Relaxed surfaces of Sc4AlN3 (P63/mmc)

Miller indices refer to the conventional cell with roughly a = 3.2 Å, c = 25.0 Å. A slab's termination, or an adsorbate's site, needn't be the most stable one. Unless it was free, the lattice is the bulk crystal's, which may come from another functional.

A (10-10) slab (6 Al, 18 N and 24 Sc atoms), relaxed in RPBE:
48
Lattice="3.2291 0 0 0 25.145 0 0 0 27.9501" pbc="T T F"
Al 0 18.859 8.04
Sc 1.615 16.396 8.583
Sc 1.615 21.321 8.583
N 0 15.275 9.431
N 0 22.443 9.431
Sc 1.615 13.935 10.434
Sc 1.615 23.783 10.434
Al 1.615 18.859 10.49
N 0 12.64 11.226
N 0 25.078 11.226
Sc 0 16.463 11.312
Sc 0 21.255 11.312
Sc 1.615 1.186 12.131
Sc 1.615 11.386 12.131
N 1.615 15.26 12.219
N 1.615 22.458 12.219
N 0 2.617 12.978
N 0 9.956 12.978
Sc 0 13.887 13.114
Al 0 18.859 13.073
Sc 0 23.83 13.114
Sc 1.615 3.776 13.784
Sc 1.615 8.796 13.784
N 1.615 0 13.975
N 1.615 12.573 13.975
Sc 1.615 16.349 14.166
Sc 1.615 21.369 14.166
Sc 0 1.315 14.836
Sc 0 11.258 14.836
Al 0 6.286 14.877
N 0 15.189 14.973
N 0 22.528 14.973
N 1.615 2.687 15.731
N 1.615 9.885 15.731
Sc 1.615 13.759 15.819
Sc 1.615 23.959 15.819
Sc 0 3.89 16.638
Sc 0 8.682 16.638
N 0 0.067 16.724
N 0 12.505 16.724
Sc 1.615 1.362 17.516
Al 1.615 6.286 17.46
Sc 1.615 11.21 17.516
N 0 2.702 18.519
N 0 9.87 18.519
Sc 1.615 3.824 19.367
Sc 1.615 8.749 19.367
Al 0 6.286 19.91

A (10-10) slab with H added as an adsorbate (12 Al, 1 H, 36 N and 48 Sc atoms), relaxed in RPBE with the first 80 atoms held:
97
Lattice="6.4581 0 0 0 25.145 0 0 0 27.9501" pbc="T T F"
Al 0 18.859 6.79
Al 3.229 18.859 6.79
Sc 1.615 16.396 7.333
Sc 4.844 16.396 7.333
Sc 1.615 21.321 7.333
Sc 4.844 21.321 7.333
N 0 15.275 8.181
N 3.229 15.275 8.181
N 0 22.443 8.181
N 3.229 22.443 8.181
Sc 1.615 13.935 9.184
Sc 4.844 13.935 9.184
Al 1.615 18.859 9.24
Al 4.844 18.859 9.24
Sc 1.615 23.783 9.184
Sc 4.844 23.783 9.184
N 0 12.64 9.976
N 3.229 12.64 9.976
N 0 25.078 9.976
N 3.229 25.078 9.976
Sc 0 16.463 10.062
Sc 3.229 16.463 10.062
Sc 0 21.255 10.062
Sc 3.229 21.255 10.062
Sc 1.615 1.186 10.881
Sc 4.844 1.186 10.881
Sc 1.615 11.386 10.881
Sc 4.844 11.386 10.881
N 1.615 15.26 10.969
N 4.844 15.26 10.969
N 1.615 22.458 10.969
N 4.844 22.458 10.969
N 0 2.617 11.728
N 3.229 2.617 11.728
N 0 9.956 11.728
N 3.229 9.956 11.728
Al 0 18.859 11.823
Al 3.229 18.859 11.823
Sc 0 13.887 11.864
Sc 3.229 13.887 11.864
Sc 0 23.83 11.864
Sc 3.229 23.83 11.864
Sc 1.615 3.776 12.534
Sc 4.844 3.776 12.534
Sc 1.615 8.796 12.534
Sc 4.844 8.796 12.534
N 1.615 0 12.725
N 4.844 0 12.725
N 1.615 12.573 12.725
N 4.844 12.573 12.725
Sc 1.615 16.349 12.916
Sc 4.844 16.349 12.916
Sc 1.615 21.369 12.916
Sc 4.844 21.369 12.916
Sc 0 1.315 13.586
Sc 3.229 1.315 13.586
Al 0 6.286 13.627
Al 3.229 6.286 13.627
Sc 0 11.258 13.586
Sc 3.229 11.258 13.586
N 0 15.189 13.723
N 3.229 15.189 13.723
N 0 22.528 13.723
N 3.229 22.528 13.723
N 1.615 2.687 14.481
N 4.844 2.687 14.481
N 1.615 9.885 14.481
N 4.844 9.885 14.481
Sc 1.615 13.759 14.569
Sc 4.844 13.759 14.569
Sc 1.615 23.959 14.569
Sc 4.844 23.959 14.569
Sc 0 3.89 15.388
Sc 3.229 3.89 15.388
Sc 0 8.682 15.388
Sc 3.229 8.682 15.388
N 0 0.067 15.474
N 3.229 0.067 15.474
N 0 12.505 15.474
N 3.229 12.505 15.474
Al 1.589 6.277 16.216
Al 4.869 6.277 16.216
Sc 1.618 1.367 16.274
Sc 4.84 1.367 16.274
Sc 1.614 11.213 16.267
Sc 4.844 11.213 16.267
N 0 2.713 17.242
N 3.229 2.684 17.29
N 0 9.87 17.269
N 3.229 9.885 17.279
Sc 1.607 3.843 18.102
Sc 4.852 3.843 18.102
Sc 1.62 8.758 18.121
Sc 4.838 8.758 18.121
Al 3.229 6.311 18.595
Al 0 6.364 18.605
H 0 4.687 19.335

A (10-10) slab with H added as an adsorbate (12 Al, 1 H, 36 N and 48 Sc atoms), relaxed in RPBE with the first 80 atoms held:
97
Lattice="6.4581 0 0 0 25.145 0 0 0 27.9501" pbc="T T F"
Al 0 18.859 6.79
Al 3.229 18.859 6.79
Sc 1.615 16.396 7.333
Sc 4.844 16.396 7.333
Sc 1.615 21.321 7.333
Sc 4.844 21.321 7.333
N 0 15.275 8.181
N 3.229 15.275 8.181
N 0 22.443 8.181
N 3.229 22.443 8.181
Sc 1.615 13.935 9.184
Sc 4.844 13.935 9.184
Al 1.615 18.859 9.24
Al 4.844 18.859 9.24
Sc 1.615 23.783 9.184
Sc 4.844 23.783 9.184
N 0 12.64 9.976
N 3.229 12.64 9.976
N 0 25.078 9.976
N 3.229 25.078 9.976
Sc 0 16.463 10.062
Sc 3.229 16.463 10.062
Sc 0 21.255 10.062
Sc 3.229 21.255 10.062
Sc 1.615 1.186 10.881
Sc 4.844 1.186 10.881
Sc 1.615 11.386 10.881
Sc 4.844 11.386 10.881
N 1.615 15.26 10.969
N 4.844 15.26 10.969
N 1.615 22.458 10.969
N 4.844 22.458 10.969
N 0 2.617 11.728
N 3.229 2.617 11.728
N 0 9.956 11.728
N 3.229 9.956 11.728
Al 0 18.859 11.823
Al 3.229 18.859 11.823
Sc 0 13.887 11.864
Sc 3.229 13.887 11.864
Sc 0 23.83 11.864
Sc 3.229 23.83 11.864
Sc 1.615 3.776 12.534
Sc 4.844 3.776 12.534
Sc 1.615 8.796 12.534
Sc 4.844 8.796 12.534
N 1.615 0 12.725
N 4.844 0 12.725
N 1.615 12.573 12.725
N 4.844 12.573 12.725
Sc 1.615 16.349 12.916
Sc 4.844 16.349 12.916
Sc 1.615 21.369 12.916
Sc 4.844 21.369 12.916
Sc 0 1.315 13.586
Sc 3.229 1.315 13.586
Al 0 6.286 13.627
Al 3.229 6.286 13.627
Sc 0 11.258 13.586
Sc 3.229 11.258 13.586
N 0 15.189 13.723
N 3.229 15.189 13.723
N 0 22.528 13.723
N 3.229 22.528 13.723
N 1.615 2.687 14.481
N 4.844 2.687 14.481
N 1.615 9.885 14.481
N 4.844 9.885 14.481
Sc 1.615 13.759 14.569
Sc 4.844 13.759 14.569
Sc 1.615 23.959 14.569
Sc 4.844 23.959 14.569
Sc 0 3.89 15.388
Sc 3.229 3.89 15.388
Sc 0 8.682 15.388
Sc 3.229 8.682 15.388
N 0 0.067 15.474
N 3.229 0.067 15.474
N 0 12.505 15.474
N 3.229 12.505 15.474
Al 1.615 6.301 16.206
Sc 1.615 1.372 16.273
Sc 4.844 1.352 16.26
Al 4.844 6.274 16.252
Sc 1.615 11.208 16.272
Sc 4.844 11.21 16.267
N 0.013 2.713 17.275
N 3.216 2.713 17.275
N 0.017 9.868 17.276
N 3.212 9.868 17.276
Sc 4.844 3.794 18.122
Sc 1.615 3.86 18.123
Sc 1.615 8.724 18.102
Sc 4.844 8.739 18.092
Al 3.347 6.277 18.711
Al 6.341 6.277 18.711
H 4.844 7.291 19.536

A (10-10) slab with OH added as an adsorbate (12 Al, 1 H, 36 N, 1 O and 48 Sc atoms), relaxed in RPBE with the first 80 atoms held:
98
Lattice="6.4581 0 0 0 25.145 0 0 0 27.9501" pbc="T T F"
Al 0 18.859 6.79
Al 3.229 18.859 6.79
Sc 1.615 16.396 7.333
Sc 4.844 16.396 7.333
Sc 1.615 21.321 7.333
Sc 4.844 21.321 7.333
N 0 15.275 8.181
N 3.229 15.275 8.181
N 0 22.443 8.181
N 3.229 22.443 8.181
Sc 1.615 13.935 9.184
Sc 4.844 13.935 9.184
Al 1.615 18.859 9.24
Al 4.844 18.859 9.24
Sc 1.615 23.783 9.184
Sc 4.844 23.783 9.184
N 0 12.64 9.976
N 3.229 12.64 9.976
N 0 25.078 9.976
N 3.229 25.078 9.976
Sc 0 16.463 10.062
Sc 3.229 16.463 10.062
Sc 0 21.255 10.062
Sc 3.229 21.255 10.062
Sc 1.615 1.186 10.881
Sc 4.844 1.186 10.881
Sc 1.615 11.386 10.881
Sc 4.844 11.386 10.881
N 1.615 15.26 10.969
N 4.844 15.26 10.969
N 1.615 22.458 10.969
N 4.844 22.458 10.969
N 0 2.617 11.728
N 3.229 2.617 11.728
N 0 9.956 11.728
N 3.229 9.956 11.728
Al 0 18.859 11.823
Al 3.229 18.859 11.823
Sc 0 13.887 11.864
Sc 3.229 13.887 11.864
Sc 0 23.83 11.864
Sc 3.229 23.83 11.864
Sc 1.615 3.776 12.534
Sc 4.844 3.776 12.534
Sc 1.615 8.796 12.534
Sc 4.844 8.796 12.534
N 1.615 0 12.725
N 4.844 0 12.725
N 1.615 12.573 12.725
N 4.844 12.573 12.725
Sc 1.615 16.349 12.916
Sc 4.844 16.349 12.916
Sc 1.615 21.369 12.916
Sc 4.844 21.369 12.916
Sc 0 1.315 13.586
Sc 3.229 1.315 13.586
Al 0 6.286 13.627
Al 3.229 6.286 13.627
Sc 0 11.258 13.586
Sc 3.229 11.258 13.586
N 0 15.189 13.723
N 3.229 15.189 13.723
N 0 22.528 13.723
N 3.229 22.528 13.723
N 1.615 2.687 14.481
N 4.844 2.687 14.481
N 1.615 9.885 14.481
N 4.844 9.885 14.481
Sc 1.615 13.759 14.569
Sc 4.844 13.759 14.569
Sc 1.615 23.959 14.569
Sc 4.844 23.959 14.569
Sc 0 3.89 15.388
Sc 3.229 3.89 15.388
Sc 0 8.682 15.388
Sc 3.229 8.682 15.388
N 0 0.067 15.474
N 3.229 0.067 15.474
N 0 12.505 15.474
N 3.229 12.505 15.474
Al 1.574 6.276 16.07
Al 4.885 6.276 16.07
Sc 1.607 1.368 16.274
Sc 4.851 1.368 16.274
Sc 1.617 11.214 16.262
Sc 4.841 11.214 16.262
N 3.229 2.691 17.141
N 0 2.66 17.303
N -0.001 9.882 17.276
N 3.228 9.896 17.28
Sc 1.61 8.77 18.109
Sc 4.847 8.77 18.11
Sc 1.702 3.729 18.252
Sc 4.755 3.728 18.253
Al 3.23 6.349 18.264
Al 0 6.243 18.475
O 3.228 3.397 19.789
H 3.231 3.964 20.576

A (10-10) slab with OH added as an adsorbate (12 Al, 1 H, 36 N, 1 O and 48 Sc atoms), relaxed in RPBE with the first 80 atoms held:
98
Lattice="6.4581 0 0 0 25.145 0 0 0 27.9501" pbc="T T F"
Al 0 18.859 6.79
Al 3.229 18.859 6.79
Sc 1.615 16.396 7.333
Sc 4.844 16.396 7.333
Sc 1.615 21.321 7.333
Sc 4.844 21.321 7.333
N 0 15.275 8.181
N 3.229 15.275 8.181
N 0 22.443 8.181
N 3.229 22.443 8.181
Sc 1.615 13.935 9.184
Sc 4.844 13.935 9.184
Al 1.615 18.859 9.24
Al 4.844 18.859 9.24
Sc 1.615 23.783 9.184
Sc 4.844 23.783 9.184
N 0 12.64 9.976
N 3.229 12.64 9.976
N 0 25.078 9.976
N 3.229 25.078 9.976
Sc 0 16.463 10.062
Sc 3.229 16.463 10.062
Sc 0 21.255 10.062
Sc 3.229 21.255 10.062
Sc 1.615 1.186 10.881
Sc 4.844 1.186 10.881
Sc 1.615 11.386 10.881
Sc 4.844 11.386 10.881
N 1.615 15.26 10.969
N 4.844 15.26 10.969
N 1.615 22.458 10.969
N 4.844 22.458 10.969
N 0 2.617 11.728
N 3.229 2.617 11.728
N 0 9.956 11.728
N 3.229 9.956 11.728
Al 0 18.859 11.823
Al 3.229 18.859 11.823
Sc 0 13.887 11.864
Sc 3.229 13.887 11.864
Sc 0 23.83 11.864
Sc 3.229 23.83 11.864
Sc 1.615 3.776 12.534
Sc 4.844 3.776 12.534
Sc 1.615 8.796 12.534
Sc 4.844 8.796 12.534
N 1.615 0 12.725
N 4.844 0 12.725
N 1.615 12.573 12.725
N 4.844 12.573 12.725
Sc 1.615 16.349 12.916
Sc 4.844 16.349 12.916
Sc 1.615 21.369 12.916
Sc 4.844 21.369 12.916
Sc 0 1.315 13.586
Sc 3.229 1.315 13.586
Al 0 6.286 13.627
Al 3.229 6.286 13.627
Sc 0 11.258 13.586
Sc 3.229 11.258 13.586
N 0 15.189 13.723
N 3.229 15.189 13.723
N 0 22.528 13.723
N 3.229 22.528 13.723
N 1.615 2.687 14.481
N 4.844 2.687 14.481
N 1.615 9.885 14.481
N 4.844 9.885 14.481
Sc 1.615 13.759 14.569
Sc 4.844 13.759 14.569
Sc 1.615 23.959 14.569
Sc 4.844 23.959 14.569
Sc 0 3.89 15.388
Sc 3.229 3.89 15.388
Sc 0 8.682 15.388
Sc 3.229 8.682 15.388
N 0 0.067 15.474
N 3.229 0.067 15.474
N 0 12.505 15.474
N 3.229 12.505 15.474
Al 1.571 6.276 16.23
Al 4.887 6.276 16.23
Sc 1.618 1.367 16.272
Sc 4.84 1.367 16.272
Sc 1.614 11.215 16.265
Sc 4.844 11.215 16.265
N 0 2.707 17.235
N 3.229 2.673 17.301
N 0 9.872 17.268
N 3.229 9.894 17.284
Sc 1.608 3.826 18.117
Sc 4.85 3.826 18.117
Sc 1.621 8.769 18.121
Sc 4.837 8.769 18.121
Al 3.229 6.312 18.541
Al 0 6.409 18.616
O 0 4.612 19.551
H 0 4.732 20.513

A (10-10) slab with OH added as an adsorbate (12 Al, 1 H, 36 N, 1 O and 48 Sc atoms), relaxed in RPBE with the first 80 atoms held:
98
Lattice="6.4581 0 0 0 25.145 0 0 0 27.9501" pbc="T T F"
Al 0 18.859 6.79
Al 3.229 18.859 6.79
Sc 1.615 16.396 7.333
Sc 4.844 16.396 7.333
Sc 1.615 21.321 7.333
Sc 4.844 21.321 7.333
N 0 15.275 8.181
N 3.229 15.275 8.181
N 0 22.443 8.181
N 3.229 22.443 8.181
Sc 1.615 13.935 9.184
Sc 4.844 13.935 9.184
Al 1.615 18.859 9.24
Al 4.844 18.859 9.24
Sc 1.615 23.783 9.184
Sc 4.844 23.783 9.184
N 0 12.64 9.976
N 3.229 12.64 9.976
N 0 25.078 9.976
N 3.229 25.078 9.976
Sc 0 16.463 10.062
Sc 3.229 16.463 10.062
Sc 0 21.255 10.062
Sc 3.229 21.255 10.062
Sc 1.615 1.186 10.881
Sc 4.844 1.186 10.881
Sc 1.615 11.386 10.881
Sc 4.844 11.386 10.881
N 1.615 15.26 10.969
N 4.844 15.26 10.969
N 1.615 22.458 10.969
N 4.844 22.458 10.969
N 0 2.617 11.728
N 3.229 2.617 11.728
N 0 9.956 11.728
N 3.229 9.956 11.728
Al 0 18.859 11.823
Al 3.229 18.859 11.823
Sc 0 13.887 11.864
Sc 3.229 13.887 11.864
Sc 0 23.83 11.864
Sc 3.229 23.83 11.864
Sc 1.615 3.776 12.534
Sc 4.844 3.776 12.534
Sc 1.615 8.796 12.534
Sc 4.844 8.796 12.534
N 1.615 0 12.725
N 4.844 0 12.725
N 1.615 12.573 12.725
N 4.844 12.573 12.725
Sc 1.615 16.349 12.916
Sc 4.844 16.349 12.916
Sc 1.615 21.369 12.916
Sc 4.844 21.369 12.916
Sc 0 1.315 13.586
Sc 3.229 1.315 13.586
Al 0 6.286 13.627
Al 3.229 6.286 13.627
Sc 0 11.258 13.586
Sc 3.229 11.258 13.586
N 0 15.189 13.723
N 3.229 15.189 13.723
N 0 22.528 13.723
N 3.229 22.528 13.723
N 1.615 2.687 14.481
N 4.844 2.687 14.481
N 1.615 9.885 14.481
N 4.844 9.885 14.481
Sc 1.615 13.759 14.569
Sc 4.844 13.759 14.569
Sc 1.615 23.959 14.569
Sc 4.844 23.959 14.569
Sc 0 3.89 15.388
Sc 3.229 3.89 15.388
Sc 0 8.682 15.388
Sc 3.229 8.682 15.388
N 0 0.067 15.474
N 3.229 0.067 15.474
N 0 12.505 15.474
N 3.229 12.505 15.474
Al 1.615 6.3 16.074
Al 4.844 6.274 16.108
Sc 1.615 1.363 16.274
Sc 4.844 1.362 16.271
Sc 1.615 11.214 16.262
Sc 4.844 11.212 16.264
N 3.258 2.688 17.218
N 6.429 2.688 17.218
N 3.231 9.884 17.275
N 6.456 9.884 17.275
Sc 4.844 3.763 18.14
Sc 1.615 8.766 18.107
Sc 4.844 8.755 18.106
Sc 1.615 3.69 18.326
Al 0.025 6.276 18.428
Al 3.204 6.276 18.428
O 1.615 3.011 20.146
H 1.615 3.351 21.049

A (10-10) slab (12 Al, 36 N and 48 Sc atoms), relaxed in RPBE with the first 80 atoms held:
96
Lattice="6.4581 0 0 0 25.145 0 0 0 27.9501" pbc="T T F"
Al 0 18.859 6.79
Al 3.229 18.859 6.79
Sc 1.615 16.396 7.333
Sc 4.844 16.396 7.333
Sc 1.615 21.321 7.333
Sc 4.844 21.321 7.333
N 0 15.275 8.181
N 3.229 15.275 8.181
N 0 22.443 8.181
N 3.229 22.443 8.181
Sc 1.615 13.935 9.184
Sc 4.844 13.935 9.184
Al 1.615 18.859 9.24
Al 4.844 18.859 9.24
Sc 1.615 23.783 9.184
Sc 4.844 23.783 9.184
N 0 12.64 9.976
N 3.229 12.64 9.976
N 0 25.078 9.976
N 3.229 25.078 9.976
Sc 0 16.463 10.062
Sc 3.229 16.463 10.062
Sc 0 21.255 10.062
Sc 3.229 21.255 10.062
Sc 1.615 1.186 10.881
Sc 4.844 1.186 10.881
Sc 1.615 11.386 10.881
Sc 4.844 11.386 10.881
N 1.615 15.26 10.969
N 4.844 15.26 10.969
N 1.615 22.458 10.969
N 4.844 22.458 10.969
N 0 2.617 11.728
N 3.229 2.617 11.728
N 0 9.956 11.728
N 3.229 9.956 11.728
Al 0 18.859 11.823
Al 3.229 18.859 11.823
Sc 0 13.887 11.864
Sc 3.229 13.887 11.864
Sc 0 23.83 11.864
Sc 3.229 23.83 11.864
Sc 1.615 3.776 12.534
Sc 4.844 3.776 12.534
Sc 1.615 8.796 12.534
Sc 4.844 8.796 12.534
N 1.615 0 12.725
N 4.844 0 12.725
N 1.615 12.573 12.725
N 4.844 12.573 12.725
Sc 1.615 16.349 12.916
Sc 4.844 16.349 12.916
Sc 1.615 21.369 12.916
Sc 4.844 21.369 12.916
Sc 0 1.315 13.586
Sc 3.229 1.315 13.586
Al 0 6.286 13.627
Al 3.229 6.286 13.627
Sc 0 11.258 13.586
Sc 3.229 11.258 13.586
N 0 15.189 13.723
N 3.229 15.189 13.723
N 0 22.528 13.723
N 3.229 22.528 13.723
N 1.615 2.687 14.481
N 4.844 2.687 14.481
N 1.615 9.885 14.481
N 4.844 9.885 14.481
Sc 1.615 13.759 14.569
Sc 4.844 13.759 14.569
Sc 1.615 23.959 14.569
Sc 4.844 23.959 14.569
Sc 0 3.89 15.388
Sc 3.229 3.89 15.388
Sc 0 8.682 15.388
Sc 3.229 8.682 15.388
N 0 0.067 15.474
N 3.229 0.067 15.474
N 0 12.505 15.474
N 3.229 12.505 15.474
Al 1.609 6.286 16.207
Al 4.85 6.286 16.207
Sc 1.615 1.363 16.267
Sc 4.843 1.363 16.267
Sc 1.615 11.21 16.267
Sc 4.843 11.21 16.267
N 0 2.702 17.267
N 3.229 2.698 17.272
N -0.001 9.871 17.267
N 3.228 9.875 17.271
Sc 1.614 3.824 18.116
Sc 4.844 3.823 18.117
Sc 1.613 8.749 18.117
Sc 4.844 8.749 18.117
Al 3.23 6.286 18.635
Al 0 6.286 18.659
